Relaxed point defects in MgCdSeS (P3m1)

Each is one defect in a periodic cell, named by the atoms that it adds and removes. Nearby atoms may have rearranged, and its site needn't be the most stable one. Unless it was free, the lattice is the bulk crystal's, which may come from another functional.

One S vacancy (Cd12Mg12S11Se12, charge +2), relaxed in r2SCAN+rVV10:
47
Lattice="8.3167 0 -6.7902 -4.1584 7.2025 -6.7902 4.1584 7.2025 6.7902" pbc="T T T"
Cd 4.167 9.615 -9.559
Se 6.236 3.586 -9.37
Se 4.157 7.083 -9.372
Se -0.023 7.211 -9.383
Se 6.361 10.873 -9.359
Mg 5.618 3.944 -6.996
Mg 0.018 7.173 -6.838
Mg 4.115 7.209 -6.783
Mg 2.106 10.824 -6.779
Mg 6.242 10.757 -6.773
S 2.079 5.974 -6.167
S 4.154 9.596 -6.193
S 8.331 9.608 -6.166
S 4.044 2.367 -6.135
S -2.01 5.91 -6.135
S 6.218 6.085 -6.119
S 0.08 9.562 -6.119
S 6.162 13.141 -6.117
Cd 4.116 2.371 -3.616
Cd -2.025 5.992 -3.614
Cd 2.098 6.025 -3.65
Cd 6.249 6.078 -3.584
Cd 0.07 9.571 -3.584
Cd 4.17 9.609 -3.621
Cd 8.309 9.615 -3.65
Cd 6.174 13.179 -3.584
Se 2.067 3.626 -2.584
Se 6.128 3.67 -2.577
Se 0.018 7.186 -2.595
Se 4.146 7.221 -2.584
Se 8.337 7.234 -2.597
Se 2.111 10.821 -2.585
Se 6.247 10.787 -2.584
Mg 2.683 3.946 -0.206
Mg -0.002 13.691 -0.211
Mg 8.285 7.184 -0.052
Mg 0.001 7.224 -0.049
Mg 4.194 7.275 -0.022
Mg 2.127 10.72 -0.023
Mg 6.143 10.789 -0.022
S 6.216 6.004 0.625
S 2.109 6.098 0.654
S 4.155 9.594 0.722
Cd 6.252 5.992 3.141
Cd 2.074 6.058 3.173
Cd 4.163 9.607 3.233
Se 4.185 7.211 4.206

One S vacancy (Cd12Mg12S11Se12, charge -2), loosely relaxed in r2SCAN+rVV10:
47
Lattice="8.3167 0 -6.7902 -4.1584 7.2025 -6.7902 4.1584 7.2025 6.7902" pbc="T T T"
Cd 6.165 6.014 -10.257
Se 4.139 7.519 -9.587
Se 5.981 10.659 -9.5
Se 0.016 7.181 -9.344
Se 6.225 3.6 -9.178
Mg 4.099 7.355 -6.991
Mg 6.268 10.868 -6.921
Mg 8.327 7.135 -6.752
Mg 0 7.181 -6.751
Mg -3.764 7.399 -6.66
Mg 6.165 3.716 -6.52
S 2.127 6.006 -6.159
S 6.385 13.279 -6.194
S 4.06 2.389 -6.081
S 6.115 6.189 -6.149
S 0.159 9.556 -6.077
S 8.296 9.578 -6.114
S 4.197 9.695 -6.132
S -1.927 5.806 -6.02
Cd 8.13 2.619 -4.771
Cd 6.202 5.935 -3.595
Cd 2.098 5.998 -3.602
Cd 4.148 9.631 -3.607
Cd 6.317 13.268 -3.636
Cd 4.186 2.438 -3.508
Cd -0.099 9.634 -3.538
Cd 8.333 9.617 -3.543
Se 6.326 3.558 -2.567
Se 8.321 7.178 -2.605
Se 2.048 10.805 -2.554
Se 6.231 10.854 -2.568
Se 2.043 3.6 -2.528
Se 0.021 7.195 -2.541
Se 4.161 7.231 -2.549
Mg 6.27 3.65 -0.032
Mg 4.116 7.078 0.027
Mg 8.393 7.213 -0.015
Mg 2.095 10.692 0.017
Mg 6.18 10.785 0.018
Mg 2.029 3.175 0.07
S 2.054 5.806 0.641
S 6.28 6.028 0.675
S 4.146 9.488 0.707
Cd 2.116 5.887 3.21
Cd 6.217 6.037 3.225
Cd 4.114 9.584 3.265
Se 4.132 7.18 4.301

One S vacancy (Cd12Mg12S11Se12, charge -1, atomic moments summing to 0.3 μB), loosely relaxed in r2SCAN+rVV10:
47
Lattice="8.3167 0 -6.7902 -4.1584 7.2025 -6.7902 4.1584 7.2025 6.7902" pbc="T T T"
Cd 6.184 6.006 -10.265
Se 4.143 7.472 -9.562
Se 6.024 10.666 -9.529
Se 0.006 7.176 -9.349
Se 6.238 3.594 -9.196
Mg 4.113 7.295 -6.96
Mg 6.226 10.808 -6.931
Mg 0.007 7.174 -6.767
Mg 8.321 7.192 -6.765
Mg 6.214 3.69 -6.564
Mg -3.989 7.209 -6.637
S 4.155 9.649 -6.154
S 6.289 13.208 -6.171
S 4.117 2.391 -6.066
S 2.116 5.999 -6.134
S 6.157 6.142 -6.149
S 0.06 9.584 -6.135
S 8.295 9.612 -6.124
S -1.977 5.872 -6.04
Cd 8.274 2.482 -4.683
Cd 6.215 5.945 -3.592
Cd 2.097 5.991 -3.577
Cd -0.056 9.63 -3.576
Cd 4.158 9.621 -3.623
Cd 8.339 9.625 -3.56
Cd 6.302 13.24 -3.603
Cd 4.179 2.433 -3.489
Se 6.398 3.515 -2.685
Se 0.02 7.206 -2.553
Se 4.169 7.221 -2.556
Se 8.308 7.201 -2.582
Se 2.066 10.796 -2.565
Se 6.234 10.829 -2.564
Se 2.047 3.598 -2.476
Mg 6.25 3.612 -0.114
Mg 4.146 7.151 0.017
Mg 8.337 7.207 -0.001
Mg 2.095 10.735 0.006
Mg 6.226 10.791 0.015
Mg 2.044 3.483 0.122
S 2.07 5.945 0.7
S 6.246 5.991 0.66
S 4.166 9.548 0.711
Cd 6.216 6.015 3.212
Cd 2.108 5.936 3.279
Cd 4.129 9.6 3.257
Se 4.159 7.204 4.327

One Se vacancy (Cd12Mg12S12Se11, charge +2), relaxed in r2SCAN+rVV10:
47
Lattice="8.3167 0 -6.7902 -4.1584 7.2025 -6.7902 4.1584 7.2025 6.7902" pbc="T T T"
Se 6.191 3.593 -9.377
Se 0.03 7.272 -9.377
Se 6.283 10.762 -9.384
Mg 6.198 3.605 -6.808
Mg 0.021 7.214 -6.81
Mg 6.237 10.76 -6.818
Mg 2.061 3.62 -6.707
Mg 8.29 7.175 -6.708
Mg 2.101 10.794 -6.718
S 4.145 2.392 -6.179
S 8.299 2.39 -6.185
S -2.078 6.001 -6.185
S -0.004 9.601 -6.187
S 8.313 9.594 -6.179
S 6.229 13.187 -6.201
S 6.23 5.959 -6.061
S 4.183 9.621 -6.059
S 2.031 6.007 -6.044
Mg 4.145 7.196 -5.736
Cd 8.328 2.811 -3.763
Cd -1.723 5.796 -3.761
Cd 5.88 13.016 -3.777
Cd 4.121 2.449 -3.68
Cd 0.063 9.636 -3.691
Cd 8.312 9.569 -3.681
Cd 6.335 5.88 -3.49
Cd 1.899 5.995 -3.47
Cd 4.244 9.768 -3.488
Se 4.155 7.212 -2.793
Se 2.028 3.563 -2.616
Se 8.377 7.195 -2.623
Se 2.078 10.875 -2.616
Se 6.225 3.466 -2.51
Se -0.133 7.312 -2.5
Se 6.386 10.884 -2.5
Mg 2.086 3.591 -0.058
Mg 4.149 7.193 -0.12
Mg 8.298 7.212 -0.065
Mg 2.066 10.782 -0.057
S 2.089 5.984 0.596
S 6.227 6.017 0.594
S 4.134 9.579 0.595
Cd 2.143 5.979 3.136
Cd 6.245 6.082 3.133
Cd 4.105 9.558 3.134
Se 4.166 7.2 4.212
Mg 4.153 7.193 6.764

One Se vacancy (Cd12Mg12S12Se11, charge -2), relaxed in r2SCAN+rVV10:
47
Lattice="8.3167 0 -6.7902 -4.1584 7.2025 -6.7902 4.1584 7.2025 6.7902" pbc="T T T"
Cd 5.617 6.143 -10.551
Cd 2.877 6.16 -10.505
Se 0.381 7.099 -9.528
Se 6.265 3.719 -9.394
Se 6.049 10.639 -9.439
Cd 4.051 8.649 -9.243
Mg 0.089 7.23 -6.949
Mg 8.233 7.215 -6.872
Mg 6.244 10.845 -6.873
Mg 2.106 3.639 -6.774
Mg 6.295 3.563 -6.797
Mg 4.111 7.367 -6.767
S -1.987 6.055 -6.344
S 6.239 13.233 -6.274
S 6.151 6.029 -6.163
S 0.008 9.618 -6.18
S 4.161 2.411 -6.124
S 8.295 2.354 -6.087
S 2.103 6.04 -6.081
S 8.315 9.615 -6.14
S 4.171 9.749 -5.969
Cd 6.143 5.987 -3.603
Cd -0.09 9.559 -3.61
Cd 8.339 9.652 -3.554
Cd 4.274 2.382 -3.546
Cd 1.917 6.039 -3.527
Cd 4.214 9.754 -3.448
Se -0.319 7.116 -2.672
Se 2.125 3.576 -2.596
Se 6.392 3.584 -2.623
Se 8.28 7.208 -2.634
Se 4.068 7.265 -2.576
Se 1.985 10.822 -2.599
Se 6.314 10.985 -2.544
Mg 6.241 3.639 -0.057
Mg 1.985 3.537 0.011
Mg 4.122 7.212 0.012
Mg 8.323 7.222 -0.042
Mg 2.075 10.851 -0.026
S 2.011 5.999 0.606
S 6.228 6.041 0.643
S 4.156 9.631 0.645
Cd 2.014 5.864 3.185
Cd 6.436 6.061 3.214
Cd 4.133 9.609 3.223
Se 4.179 7.128 4.074
Mg 4.182 7.245 6.698

One Se vacancy (Cd12Mg12S12Se11, charge +1, atomic moments summing to 0.4 μB), relaxed in r2SCAN+rVV10:
47
Lattice="8.3167 0 -6.7902 -4.1584 7.2025 -6.7902 4.1584 7.2025 6.7902" pbc="T T T"
Cd 2.424 6.205 -10.455
Cd 4.161 9.31 -10.457
Cd 5.92 6.159 -10.449
Se 6.205 3.752 -9.404
Se 0.186 7.154 -9.413
Se 6.142 10.689 -9.415
Mg 2.092 3.628 -6.765
Mg 6.196 3.593 -6.814
Mg 0.007 7.219 -6.825
Mg 8.267 7.202 -6.764
Mg 2.091 10.769 -6.769
Mg 6.25 10.78 -6.82
S 8.282 2.35 -6.191
S -2.108 6.039 -6.187
S -0.011 9.605 -6.15
S 6.281 13.201 -6.189
S 4.144 2.383 -6.137
S 6.225 5.962 -6.056
S 4.185 9.624 -6.058
S 8.32 9.602 -6.136
S 2.032 6.01 -6.044
Mg 4.142 7.201 -5.714
Cd 4.135 2.378 -3.598
Cd 0.015 9.622 -3.617
Cd 8.336 9.602 -3.596
Cd 6.357 5.836 -3.487
Cd 1.829 5.984 -3.478
Cd 4.27 9.833 -3.494
Se 4.143 7.221 -2.818
Se 6.317 3.401 -2.557
Se 2.043 3.555 -2.591
Se -0.257 7.24 -2.554
Se 8.375 7.198 -2.593
Se 2.061 10.858 -2.592
Se 6.389 11.015 -2.553
Mg 4.147 7.198 -0.131
Mg 2.056 3.578 -0.019
Mg 8.333 7.192 -0.019
Mg 2.065 10.819 -0.017
S 2.066 5.996 0.566
S 6.229 5.997 0.566
S 4.152 9.597 0.568
Cd 2.087 5.911 3.12
Cd 6.347 6.053 3.116
Cd 4.079 9.637 3.12
Se 4.178 7.189 4.061
Mg 4.153 7.192 6.621

One Se vacancy (Cd12Mg12S12Se11, charge -1, atomic moments summing to 0.5 μB), loosely relaxed in r2SCAN+rVV10:
47
Lattice="8.3167 0 -6.7902 -4.1584 7.2025 -6.7902 4.1584 7.2025 6.7902" pbc="T T T"
Cd 5.664 6.141 -10.41
Cd 2.814 6.298 -10.322
Cd 4.078 8.913 -10.054
Se 0.294 7.116 -9.46
Se 6.094 10.648 -9.403
Se 6.257 3.694 -9.349
Mg 0.019 7.217 -6.885
Mg 6.261 3.555 -6.759
Mg 6.275 10.848 -6.824
Mg 4.114 7.3 -6.735
S -2.046 6.031 -6.214
S 6.162 6.031 -6.182
S -0.001 9.61 -6.155
S 4.145 2.399 -6.111
S 2.097 6.027 -6.134
S 8.328 9.6 -6.124
S 4.165 9.669 -6.12
S 6.28 13.229 -6.125
S 8.298 2.33 -5.985
Cd 1.944 6.025 -3.555
Cd 6.161 6.006 -3.597
Cd -0.037 9.57 -3.586
Cd 4.231 9.741 -3.558
Cd 4.19 2.38 -3.529
Cd 8.348 9.624 -3.54
Se -0.272 7.126 -2.653
Se 2.075 3.589 -2.56
Se 6.332 3.584 -2.638
Se 8.297 7.189 -2.59
Se 4.076 7.28 -2.609
Se 2.041 10.814 -2.594
Se 6.315 11.007 -2.614
Mg 6.218 3.628 -0.071
Mg -0.044 7.214 -0.071
Mg 2.011 3.55 0.043
Mg 4.138 7.208 -0.011
Mg 8.351 7.199 0.008
Mg 2.08 10.835 -0.011
Mg 6.257 10.813 -0.045
S 2.035 5.991 0.625
S 6.236 6.018 0.637
S 4.165 9.62 0.639
Cd 2.028 5.878 3.195
Cd 6.397 6.044 3.201
Cd 4.118 9.607 3.203
Se 4.175 7.136 4.11
Mg 4.174 7.209 6.704

One Mg vacancy (Cd12Mg11S12Se12, charge -2), relaxed in r2SCAN+rVV10:
47
Lattice="8.3167 0 -6.7902 -4.1584 7.2025 -6.7902 4.1584 7.2025 6.7902" pbc="T T T"
Se 6.26 3.635 -9.38
Se 0.027 7.183 -9.382
Se 4.167 7.208 -9.392
Se 6.218 10.803 -9.38
Mg 6.267 3.592 -6.798
Mg -0.016 7.164 -6.801
Mg 4.155 7.19 -6.84
Mg 8.316 7.192 -6.776
Mg 2.076 10.797 -6.779
Mg 6.215 10.814 -6.798
S 8.31 2.52 -6.171
S -1.965 5.932 -6.168
S 6.111 13.118 -6.169
S 4.15 2.391 -6.135
S 2.106 5.996 -6.134
S 6.216 6.015 -6.134
S -0.001 9.597 -6.135
S 4.141 9.561 -6.134
S 8.316 9.59 -6.132
Cd 8.333 2.39 -3.72
Cd -2.089 6.012 -3.72
Cd 6.262 13.228 -3.724
Cd 4.168 2.389 -3.585
Cd 2.059 6.013 -3.593
Cd 6.251 5.983 -3.593
Cd -0.005 9.616 -3.587
Cd 4.184 9.631 -3.593
Cd 8.34 9.62 -3.581
Se 2.073 3.604 -2.603
Se 6.262 3.585 -2.563
Se -0.02 7.206 -2.56
Se 4.163 7.209 -2.587
Se 8.33 7.197 -2.603
Se 2.092 10.822 -2.602
Se 6.256 10.836 -2.562
Mg 2.038 3.599 -0.002
Mg 4.152 7.193 -0.006
Mg 8.321 7.155 -0.002
Mg 2.1 10.826 -0.001
Mg 6.231 10.793 0.012
S 2.089 6.016 0.667
S 6.202 5.992 0.664
S 4.168 9.57 0.664
Cd 2.216 6.057 3.239
Cd 6.139 6.096 3.234
Cd 4.143 9.473 3.233
Se 4.168 7.211 4.434

One Cd vacancy (Cd11Mg12S12Se12, charge -2), relaxed in r2SCAN+rVV10:
47
Lattice="8.3167 0 -6.7902 -4.1584 7.2025 -6.7902 4.1584 7.2025 6.7902" pbc="T T T"
Cd 2.213 6.108 -10.335
Cd 6.1 6.124 -10.322
Se 5.97 10.639 -9.452
Se 6.218 3.658 -9.387
Se -0.008 7.2 -9.373
Se 4.148 7.53 -9.448
Mg 4.161 7.205 -6.929
Mg 6.218 10.805 -6.93
Mg 8.303 0.07 -6.775
Mg 2.085 3.594 -6.779
Mg 6.297 3.563 -6.773
Mg -0.02 7.216 -6.791
Mg 8.299 7.177 -6.791
S 8.308 2.395 -6.166
S 4.156 2.396 -6.117
S -2.092 6.002 -6.117
S 2.078 6.007 -6.142
S 6.208 5.997 -6.125
S 0.005 9.615 -6.124
S 4.152 9.598 -6.119
S 8.297 9.599 -6.144
S 6.239 13.183 -6.125
Cd 2.092 6.025 -3.589
Cd 4.167 9.616 -3.61
Cd 8.302 9.615 -3.591
Cd 4.327 2.467 -3.53
Cd 6.242 5.848 -3.542
Cd -0.138 9.684 -3.539
Se 6.52 3.458 -2.661
Se 2.139 3.604 -2.593
Se 0.005 7.212 -2.582
Se 4.196 7.209 -2.567
Se 8.309 7.213 -2.584
Se 2.06 10.779 -2.565
Se 6.231 10.854 -2.568
Mg 6.232 3.582 -0.14
Mg 2.01 3.553 0.022
Mg 4.142 7.187 0.012
Mg 8.331 7.199 -0.003
Mg 2.068 10.812 0.014
S 6.235 5.985 0.646
S 2.07 5.991 0.673
S 4.152 9.598 0.683
Cd 6.236 5.989 3.198
Cd 2.047 5.833 3.26
Cd 4.165 9.616 3.261
Se 4.122 7.169 4.192

One interstitial S atom (Cd12Mg12S13Se12, charge -2), relaxed in r2SCAN+rVV10:
49
Lattice="8.3167 0 -6.7902 -4.1584 7.2025 -6.7902 4.1584 7.2025 6.7902" pbc="T T T"
Se 6.138 3.707 -9.452
Se -0.043 7.227 -9.265
Se 4.114 7.225 -9.319
Se 6.251 10.795 -9.319
Mg 5.884 3.773 -6.896
Mg 8.273 7.016 -6.784
Mg 3.993 7.286 -6.783
Mg 6.368 10.858 -6.782
Mg -3.956 7.321 -6.632
Mg -0.251 7.312 -6.629
S 7.86 2.635 -6.329
S 0.411 9.835 -6.327
S 3.974 2.466 -6.055
S 1.936 6.039 -6.068
S 6.064 6.098 -6.118
S 8.26 9.4 -6.113
S 4.31 9.655 -6.112
S 6.316 13.263 -6.073
S -2.098 8.394 -5.34
Cd 8.392 2.366 -3.834
Cd -2.127 6.09 -3.828
Cd -0.087 9.532 -3.831
Cd 6.234 6.014 -3.599
Cd 4.144 9.573 -3.591
Cd 8.272 9.606 -3.596
Cd 4.173 2.441 -3.483
Cd 2.027 5.965 -3.523
Cd 6.193 13.241 -3.528
Se 6.364 3.611 -2.66
Se 2.002 10.672 -2.657
Se 2.045 3.567 -2.478
Se -0.039 7.17 -2.529
Se 4.145 7.167 -2.525
Se 8.318 7.217 -2.528
Se 6.19 10.807 -2.523
Mg 6.545 3.772 -0.1
Mg 2.047 10.41 -0.101
Mg 4.172 7.03 0.059
Mg 8.406 7.298 0.055
Mg 6.057 10.831 0.06
Mg 2.056 3.33 0.157
S 2.047 12.689 0.467
S 2.064 5.858 0.721
S 6.364 6.082 0.733
S 4.137 9.41 0.732
Cd 2.101 5.984 3.267
Cd 6.238 5.952 3.304
Cd 4.089 9.601 3.302
Se 4.168 7.198 4.313

One interstitial S atom (Cd12Mg12S13Se12, charge -1, atomic moments summing to 0.7 μB), loosely relaxed in r2SCAN+rVV10:
49
Lattice="8.3167 0 -6.7902 -4.1584 7.2025 -6.7902 4.1584 7.2025 6.7902" pbc="T T T"
Se 6.159 3.652 -9.425
Se 6.233 10.778 -9.37
Se -0.03 7.233 -9.295
Se 4.112 7.211 -9.292
Mg 5.954 3.795 -6.862
Mg 8.282 7.066 -6.775
Mg 4.02 7.281 -6.753
Mg 6.315 10.832 -6.805
Mg -0.149 7.313 -6.689
S 7.977 2.674 -6.288
S 0.289 9.805 -6.237
S 4.033 2.461 -6.093
S 1.967 6.036 -6.073
S 6.097 6.113 -6.102
S 8.263 9.456 -6.114
S 4.25 9.661 -6.105
S 6.287 13.238 -6.091
S -2.231 8.152 -5.365
Cd 8.349 2.348 -3.769
Cd -2.128 6.028 -3.716
Cd -0.051 9.535 -3.731
Cd 6.234 6.012 -3.576
Cd 4.133 9.599 -3.576
Cd 8.255 9.597 -3.587
Cd 4.172 2.431 -3.54
Cd 2.047 5.976 -3.533
Cd 6.208 13.234 -3.541
Se 6.324 3.602 -2.628
Se 2.015 10.729 -2.592
Se 2.066 3.572 -2.511
Se -0.031 7.171 -2.533
Se 4.146 7.188 -2.535
Se 8.325 7.206 -2.537
Se 6.194 10.814 -2.53
Mg 6.454 3.743 -0.068
Mg 4.172 7.065 0.039
Mg 8.38 7.277 0.038
Mg 2.072 10.433 -0.046
Mg 6.107 10.833 0.046
Mg 0.073 0.101 0.075
Mg 2.066 3.398 0.09
S 2.122 12.78 0.468
S 2.07 5.895 0.685
S 6.333 6.067 0.72
S 4.166 9.44 0.723
Cd 2.085 5.984 3.22
Cd 6.239 5.978 3.278
Cd 4.122 9.6 3.276
Se 4.149 7.193 4.277

One interstitial Se atom (Cd12Mg12S12Se13, charge -2), relaxed in r2SCAN+rVV10:
49
Lattice="8.3167 0 -6.7902 -4.1584 7.2025 -6.7902 4.1584 7.2025 6.7902" pbc="T T T"
Se 6.147 3.703 -9.474
Se -0.012 7.235 -9.325
Se 4.147 7.246 -9.344
Se 6.281 10.796 -9.343
Mg 5.887 3.792 -6.918
Mg 8.287 7.022 -6.815
Mg 4.018 7.303 -6.816
Mg 6.395 10.863 -6.817
Mg -3.99 7.294 -6.709
Mg -0.17 7.3 -6.715
S 7.853 2.645 -6.377
S 0.463 9.867 -6.387
S 3.985 2.482 -6.079
S 1.972 6.045 -6.102
S 6.08 6.114 -6.145
S 8.276 9.399 -6.141
S 4.342 9.668 -6.143
S 6.32 13.262 -6.105
Se -2.069 8.408 -5.368
Cd 8.377 2.404 -3.863
Cd -2.105 6.055 -3.858
Cd -0.021 9.563 -3.868
Cd 2.042 6.005 -3.552
Cd 6.259 6.05 -3.629
Cd 4.185 9.589 -3.627
Cd 8.284 9.61 -3.628
Cd 6.245 13.255 -3.558
Cd 4.201 2.462 -3.511
Se 6.378 3.649 -2.691
Se 2.046 10.685 -2.688
Se 4.167 7.188 -2.551
Se 2.063 3.592 -2.537
Se -0.026 7.184 -2.549
Se 8.344 7.23 -2.548
Se 6.217 10.825 -2.547
Mg 6.594 3.8 -0.135
Mg 2.059 10.399 -0.135
Mg 4.198 7.048 0.032
Mg 8.424 7.319 0.034
Mg 6.073 10.839 0.035
Mg 2.085 3.404 0.074
S 2.055 12.674 0.415
S 2.086 5.886 0.687
S 6.387 6.103 0.702
S 4.154 9.421 0.701
Cd 2.113 5.976 3.237
Cd 6.259 5.958 3.268
Cd 4.102 9.618 3.267
Se 4.185 7.208 4.254

One interstitial Se atom (Cd12Mg12S12Se13, charge -1, atomic moments summing to 0.7 μB), loosely relaxed in r2SCAN+rVV10:
49
Lattice="8.3167 0 -6.7902 -4.1584 7.2025 -6.7902 4.1584 7.2025 6.7902" pbc="T T T"
Se 6.17 3.619 -9.443
Se 6.261 10.783 -9.404
Se -0.001 7.246 -9.346
Se 4.133 7.229 -9.32
Mg 5.963 3.816 -6.886
Mg 8.305 7.079 -6.804
Mg -0.07 7.314 -6.758
Mg 4.042 7.302 -6.789
Mg 6.34 10.844 -6.846
S 7.987 2.711 -6.322
S 0.335 9.846 -6.293
S 4.049 2.475 -6.124
S 2.005 6.043 -6.103
S 6.117 6.135 -6.141
S 8.278 9.466 -6.15
S 4.278 9.678 -6.142
S 6.293 13.247 -6.129
Se -2.169 8.162 -5.385
Cd 8.336 2.387 -3.789
Cd -0.009 9.549 -3.778
Cd -2.102 5.982 -3.707
Cd 4.191 2.447 -3.576
Cd 2.065 6.001 -3.561
Cd 6.252 6.04 -3.621
Cd 4.161 9.614 -3.618
Cd 8.258 9.598 -3.628
Cd 6.243 13.247 -3.578
Se 6.326 3.636 -2.658
Se 2.081 3.589 -2.56
Se 4.169 7.208 -2.569
Se 8.347 7.212 -2.571
Se 2.043 10.734 -2.627
Se 6.214 10.83 -2.562
Se -0.008 7.181 -2.55
Mg 6.496 3.779 -0.103
Mg 2.091 10.431 -0.083
Mg 0.045 0.105 0.007
Mg 2.091 3.458 0.027
Mg 4.202 7.083 0.003
Mg 8.395 7.298 0.002
Mg 6.126 10.844 0.013
S 2.146 12.765 0.437
S 2.097 5.922 0.651
S 6.359 6.093 0.693
S 4.189 9.452 0.688
Cd 2.103 5.983 3.184
Cd 6.267 5.979 3.249
Cd 4.143 9.605 3.237
Se 4.171 7.195 4.229

S in place of one Mg atom (Cd12Mg11S13Se12, charge +2), loosely relaxed in r2SCAN+rVV10:
48
Lattice="8.3167 0 -6.7902 -4.1584 7.2025 -6.7902 4.1584 7.2025 6.7902" pbc="T T T"
Cd 4.146 9.506 -10.278
Se 6.165 3.608 -9.406
Se 4.172 7.112 -9.384
Se 0.004 7.317 -9.369
Se 6.26 10.778 -9.423
Mg 6.046 3.643 -6.881
Mg 0.113 7.206 -6.802
Mg 4.191 7.188 -6.797
Mg 2.1 10.798 -6.812
Mg 6.223 10.767 -6.833
S 8.259 2.248 -6.259
S 4.155 9.589 -6.155
S 8.289 9.595 -6.153
S 6.061 13.187 -6.156
S 4.079 2.41 -6.142
S -1.894 5.949 -6.145
S 2.134 5.991 -6.121
S 6.266 5.973 -6.137
S 0.048 9.586 -6.138
Cd 4.156 2.5 -3.632
Cd 0.006 2.604 -3.569
Cd -2.027 6.023 -3.647
Cd 2.119 6.067 -3.602
Cd 6.253 6.055 -3.613
Cd 0.043 9.561 -3.619
Cd 4.129 9.6 -3.623
Cd 8.202 9.663 -3.643
Cd 6.198 13.241 -3.633
Cd 10.224 5.965 -3.544
Cd 2.249 13.107 -3.534
Se 6.272 3.64 -2.618
Se 0.017 7.192 -2.563
Se 6.159 10.858 -2.582
Se 2.101 3.661 -2.533
Se 4.193 7.223 -2.539
Se 8.299 7.294 -2.533
Se 2.056 10.776 -2.516
S -0.039 0.211 -0.115
Mg 2.235 3.636 -0.01
Mg -0.001 7.201 -0.005
Mg 4.127 7.188 0.02
Mg 8.165 7.229 0.028
Mg 2.078 10.75 0.049
Mg 6.176 10.819 -0.012
S 2.064 5.989 0.736
S 4.154 9.556 0.732
S 6.153 5.972 0.751
Se 4.16 7.314 4.485

S in place of one Mg atom (Cd12Mg11S13Se12, charge -2), relaxed in r2SCAN+rVV10:
48
Lattice="8.3167 0 -6.7902 -4.1584 7.2025 -6.7902 4.1584 7.2025 6.7902" pbc="T T T"
Cd 4.011 9.356 -10.328
Se 6.258 3.547 -9.354
Se 0.034 7.139 -9.404
Se 6.128 10.681 -9.407
Se 4.173 6.971 -9.317
Mg 6.189 3.536 -6.773
Mg -0.048 7.128 -6.825
Mg 8.295 7.085 -6.761
Mg 4.096 7.179 -6.796
Mg 2.124 10.783 -6.772
Mg 6.24 10.767 -6.833
S 4.032 2.366 -6.201
S -1.995 5.899 -6.173
S 6.112 13.075 -6.189
S 2.052 5.989 -6.13
S 6.121 6.011 -6.142
S 0.08 9.547 -6.127
S 8.306 9.52 -6.145
S 4.156 9.55 -6.146
S 7.68 1.677 -6.018
S 8.59 3.623 -5.988
Cd 4.18 2.314 -3.682
Cd -2.043 5.911 -3.721
Cd 6.243 13.133 -3.739
Cd 6.285 5.944 -3.632
Cd 2.059 5.975 -3.596
Cd -0.048 9.557 -3.563
Cd 4.15 9.576 -3.608
Cd 8.336 9.559 -3.596
Se 2.086 3.528 -2.692
Se 8.37 7.125 -2.639
Se 4.183 7.156 -2.613
Se 2.064 10.773 -2.613
Se 6.231 10.753 -2.583
Se 6.188 3.567 -2.546
Se -0.019 7.141 -2.548
Mg 2.423 3.764 -0.184
Mg 8.339 7.143 -0.043
Mg 4.246 7.27 -0.045
Mg 2.062 10.787 -0.012
Mg 6.164 10.809 -0.01
S 6.232 5.975 0.64
S 2.212 6.128 0.628
S 4.14 9.596 0.682
Cd 2.225 5.92 3.192
Cd 6.155 6.045 3.204
Cd 4.11 9.372 3.25
Se 4.164 7.095 4.415

S in place of one Mg atom (Cd12Mg11S13Se12, charge +1, atomic moments summing to 0.7 μB), relaxed in r2SCAN+rVV10:
48
Lattice="8.3167 0 -6.7902 -4.1584 7.2025 -6.7902 4.1584 7.2025 6.7902" pbc="T T T"
Se 6.16 3.624 -9.391
Se 4.15 7.138 -9.432
Se 6.261 10.786 -9.428
Se 0.056 7.278 -9.349
Mg 6.041 3.654 -6.865
Mg 0.086 7.157 -6.785
Mg 4.168 7.169 -6.844
Mg 6.196 10.718 -6.83
Mg 2.099 10.789 -6.791
S 8.298 2.483 -6.303
S 4.13 9.534 -6.15
S 5.982 13.045 -6.155
S 4.1 2.367 -6.123
S -1.868 5.875 -6.142
S 2.143 5.963 -6.127
S 6.244 5.989 -6.139
S 0.042 9.565 -6.143
S 8.289 9.567 -6.148
Cd -2.042 6.024 -3.676
Cd 6.203 13.18 -3.685
Cd 4.174 2.455 -3.605
Cd -0.002 2.627 -3.591
Cd 6.234 6.049 -3.611
Cd 2.11 6.071 -3.61
Cd 0.041 9.567 -3.618
Cd 4.147 9.607 -3.617
Cd 8.228 9.642 -3.634
Cd 8.315 2.339 -3.535
Cd 10.291 6.026 -3.465
Cd 2.205 13.176 -3.476
Se 6.275 3.64 -2.603
Se 2.12 3.666 -2.552
Se 0.008 7.189 -2.557
Se 6.186 10.827 -2.553
Se 4.176 7.224 -2.534
Se 8.266 7.275 -2.518
Se 2.065 10.786 -2.54
S -0.064 0.467 -0.153
Mg 2.253 3.671 -0.017
Mg 0.006 7.182 0.004
Mg 4.127 7.18 0.023
Mg 2.078 10.739 0.032
Mg 6.197 10.783 0.008
Mg 8.186 7.157 0.055
S 4.158 9.545 0.714
S 2.072 6.004 0.777
S 6.128 5.959 0.783
Se 4.177 7.385 4.413
